Relaxed surfaces of FeCo2Si3 (Pnma)

Miller indices refer to the conventional cell with roughly a = 5.2 Å, b = 8.8 Å, c = 5.8 Å. A slab's termination, or an adsorbate's site, needn't be the most stable one. Unless it was free, the lattice is the bulk crystal's, which may come from another functional.

A (010) slab (32 Co, 16 Fe and 48 Si atoms), relaxed in r2SCAN:
96
Lattice="8.0014 0 0 0.8255 8.0006 0 0 0 30.0835" pbc="T T F"
Si 3.034 1.417 7.136
Si 7.447 5.418 7.136
Co 0.896 0.754 7.162
Si 6.702 1.085 7.177
Co 7.583 3.167 7.15
Co 5.309 4.755 7.162
Si 3.114 5.085 7.177
Co 3.995 7.167 7.15
Fe 4.837 0.828 8.494
Si 1.268 2.504 8.49
Si 5.813 3.004 8.499
Fe 3.546 3.2 8.494
Fe 1.249 4.829 8.494
Si 5.681 6.505 8.49
Si 2.225 7.005 8.499
Fe 7.96 7.2 8.494
Co 0.883 0.757 10.002
Si 6.637 1.036 9.975
Si 3.104 1.481 9.999
Co 7.58 3.205 9.976
Co 5.296 4.757 10.002
Si 3.049 5.036 9.975
Si 7.518 5.481 9.999
Co 3.992 7.205 9.976
Co 4.847 0.805 11.403
Si 1.266 2.525 11.425
Si 5.796 2.971 11.413
Co 3.533 3.243 11.407
Co 1.259 4.806 11.403
Si 5.68 6.526 11.425
Si 2.208 6.971 11.413
Co 7.946 7.244 11.407
Fe 0.877 0.753 12.866
Si 6.605 1.032 12.866
Si 3.153 1.508 12.868
Fe 7.572 3.216 12.863
Fe 5.291 4.753 12.866
Si 3.018 5.032 12.866
Si 7.567 5.508 12.868
Fe 3.984 7.217 12.863
Co 4.84 0.803 14.306
Si 1.265 2.518 14.312
Si 5.797 2.973 14.32
Co 3.531 3.245 14.322
Co 1.252 4.803 14.306
Si 5.679 6.519 14.312
Si 2.209 6.973 14.32
Co 7.944 7.245 14.322
Co 0.883 0.755 15.762
Si 6.617 1.028 15.764
Si 3.148 1.482 15.771
Co 7.575 3.198 15.778
Co 5.296 4.756 15.762
Si 3.03 5.028 15.764
Si 7.562 5.482 15.771
Co 3.987 7.198 15.778
Fe 4.843 0.784 17.221
Si 1.26 2.493 17.216
Si 5.809 2.968 17.218
Fe 3.536 3.247 17.217
Fe 1.255 4.784 17.221
Si 5.673 6.493 17.216
Si 2.221 6.968 17.218
Fe 7.95 7.248 17.217
Co 0.881 0.757 18.677
Si 6.619 1.029 18.671
Si 3.147 1.475 18.659
Co 7.568 3.195 18.68
Co 5.294 4.757 18.677
Si 3.031 5.03 18.671
Si 7.561 5.475 18.659
Co 3.98 7.195 18.68
Co 4.834 0.795 20.108
Si 1.309 2.52 20.084
Si 5.778 2.964 20.108
Co 3.531 3.244 20.081
Co 1.247 4.796 20.108
Si 5.723 6.52 20.084
Si 2.19 6.965 20.108
Co 7.944 7.244 20.081
Fe 0.867 0.8 21.589
Si 6.602 0.996 21.585
Si 3.146 1.496 21.593
Fe 7.578 3.172 21.59
Fe 5.281 4.801 21.589
Si 3.014 4.996 21.585
Si 7.559 5.496 21.593
Fe 3.99 7.172 21.59
Co 4.832 0.834 22.933
Si 1.38 2.583 22.948
Si 5.713 2.915 22.907
Co 3.518 3.246 22.921
Co 1.244 4.834 22.933
Si 5.793 6.583 22.948
Si 2.125 6.915 22.907
Co 7.931 7.246 22.921

A (101) slab (32 Co, 16 Fe and 48 Si atoms), relaxed in r2SCAN:
96
Lattice="8.0014 0 0 0 8.6891 0 0 0 29.1543" pbc="T T F"
Si 6.706 2.172 7.128
Si 6.55 4.858 7.159
Si 6.55 8.176 7.159
Si 2.164 2.172 7.548
Si 2.171 5 7.563
Fe 0.306 6.517 7.648
Si 2.171 8.034 7.563
Co 0.384 0.754 7.797
Fe 4.449 2.172 7.78
Co 0.384 3.591 7.797
Co 4.41 5.035 7.925
Co 4.41 7.998 7.925
Co 2.701 0.749 9.347
Co 2.701 3.596 9.347
Fe 2.752 6.517 9.261
Fe 6.757 2.172 9.415
Co 6.764 5.038 9.414
Co 6.764 7.996 9.414
Si 4.962 0.738 9.602
Si 4.962 3.606 9.602
Si 5.04 6.517 9.581
Si 0.441 6.517 10.04
Si 0.462 0.73 10.06
Si 0.462 3.615 10.06
Si 2.339 2.172 11.094
Si 2.311 5.068 11.077
Si 2.311 7.966 11.077
Si 5.753 2.172 11.586
Si 5.81 5.076 11.561
Si 5.81 7.958 11.561
Co 4.02 0.692 11.775
Fe 0.05 2.172 11.83
Co 4.02 3.653 11.775
Co 0.074 5.079 11.817
Fe 3.995 6.517 11.758
Co 0.074 7.955 11.817
Co 6.298 0.708 13.34
Co 6.298 3.637 13.34
Fe 6.299 6.517 13.33
Fe 2.32 2.172 13.363
Co 2.338 5.089 13.373
Co 2.338 7.944 13.373
Si 0.562 0.711 13.611
Si 0.562 3.634 13.611
Si 0.561 6.517 13.619
Si 4.024 0.728 14.056
Si 4.024 3.617 14.056
Si 4.033 6.517 14.079
Si 5.905 2.172 15.075
Si 5.914 5.072 15.098
Si 5.914 7.961 15.098
Si 1.376 2.172 15.535
Si 1.375 5.055 15.543
Si 1.375 7.978 15.543
Co 7.6 0.745 15.782
Fe 3.64 2.172 15.824
Co 7.6 3.6 15.782
Co 3.641 5.052 15.814
Fe 7.618 6.517 15.791
Co 3.641 7.981 15.814
Co 1.863 0.734 17.338
Co 1.863 3.61 17.338
Fe 1.887 6.517 17.324
Fe 5.943 2.172 17.396
Co 5.919 5.037 17.38
Co 5.919 7.997 17.38
Si 4.129 0.731 17.593
Si 4.129 3.614 17.593
Si 4.185 6.517 17.569
Si 7.627 0.723 18.077
Si 7.627 3.621 18.077
Si 7.6 6.517 18.06
Si 1.496 2.172 19.114
Si 1.475 5.075 19.094
Si 1.475 7.959 19.094
Si 4.898 2.172 19.574
Si 4.976 5.083 19.552
Si 4.976 7.951 19.552
Co 3.174 0.694 19.74
Co 3.174 3.651 19.74
Fe 3.181 6.517 19.739
Co 7.237 5.093 19.808
Co 7.237 7.94 19.808
Fe 7.186 2.172 19.893
Co 5.528 0.691 21.229
Co 5.528 3.654 21.229
Co 1.553 5.098 21.358
Fe 5.489 6.517 21.374
Co 1.553 7.935 21.358
Fe 1.631 2.172 21.506
Si 7.767 0.655 21.591
Si 7.767 3.689 21.591
Si 7.774 6.517 21.606
Si 3.388 0.513 21.995
Si 3.388 3.831 21.995
Si 3.233 6.517 22.026

A (121) slab (32 Co, 16 Fe and 48 Si atoms, net moment 2.1 μB), relaxed in r2SCAN with the first 34 atoms held:
96
Lattice="8.0014 0 0 0.8255 11.8115 0 0 0 25.7972" pbc="T T F"
Si 1.381 1.968 10.878
Si 7.565 11.72 10.973
Si 4.856 1.658 11.207
Si 3.019 11.4 11.321
Fe 4.841 5.325 11.505
Fe 5.291 11.21 11.528
Co 3.161 3.189 11.693
Co 3.531 9.118 11.652
Si 5.795 8.936 11.856
Si 3.145 6.861 11.971
Si 1.269 8.633 12.192
Si 6.62 6.558 12.307
Co 0.427 0.493 12.469
Co 0.882 6.376 12.511
Fe 7.124 4.284 12.635
Fe 7.574 10.169 12.658
Si 1.395 4.094 12.842
Si 6.733 2.025 12.956
Si 4.85 3.774 13.19
Si 2.207 1.714 13.285
Co 4.47 1.526 13.483
Co 4.84 7.471 13.457
Co 3.161 5.313 13.649
Co 3.531 11.258 13.623
Si 5.795 11.07 13.82
Si 3.152 9.011 13.916
Si 1.269 10.76 14.15
Si 6.607 8.69 14.264
Fe 0.427 2.615 14.448
Fe 0.878 8.5 14.471
Co 6.749 0.48 14.636
Co 7.119 6.408 14.594
Si 1.381 6.226 14.798
Si 6.733 4.151 14.913
Si 4.409 8.816 7.197
Si 2.789 6.787 7.456
Co 5.169 6.813 7.702
Co 4.736 1.128 7.812
Si 7.073 7.83 7.793
Co 3.593 4.808 7.863
Si 3.054 2.686 8.021
Si 5.836 4.637 7.991
Co 4.059 10.823 7.953
Si 1.262 4.395 8.228
Si 6.668 2.234 8.375
Fe 1.223 8.07 8.538
Fe 0.902 2.071 8.612
Co 7.131 0.086 8.829
Co 7.571 5.883 8.805
Si 2.162 11.596 8.892
Si 7.626 9.706 9.018
Si 5.788 11.227 9.274
Co 5.402 8.972 9.432
Si 3.087 9.291 9.375
Co 4.883 3.176 9.505
Fe 3.181 1.011 9.646
Fe 3.527 7.026 9.689
Si 3.139 4.728 10.015
Si 5.769 6.75 9.952
Si 1.288 6.488 10.232
Si 6.631 4.396 10.355
Co 1.277 10.15 10.501
Co 0.893 4.24 10.554
Co 7.11 2.168 10.706
Co 7.563 8.001 10.668
Si 4.877 5.89 15.083
Si 2.18 3.854 15.241
Co 4.464 3.658 15.432
Co 4.852 9.627 15.4
Fe 2.733 1.583 15.581
Si 4.986 1.41 15.789
Fe 3.195 7.461 15.754
Si 3.133 11.126 15.826
Si 0.463 1.103 16.12
Si 6.638 10.839 16.187
Co 0.354 4.766 16.429
Co 0.935 10.65 16.385
Co 7.132 8.662 16.566
Co 6.662 2.626 16.74
Si 6.607 6.466 16.809
Si 1.321 8.394 16.901
Fe 4.371 5.914 17.338
Si 2.07 5.97 17.308
Si 5.011 8.265 17.269
Co 2.637 3.732 17.425
Co 3.185 9.507 17.375
Fe 4.762 11.576 17.441
Si 4.793 3.608 17.744
Si 2.386 1.534 17.896
Si 5.808 0.932 18.156
Si 0.579 3.14 18.157
Co 8.237 6.877 18.227
Co 8.036 0.933 18.268
Fe 6.822 4.642 18.267
Fe 7.684 10.424 18.33
Si 2.257 11.089 18.497
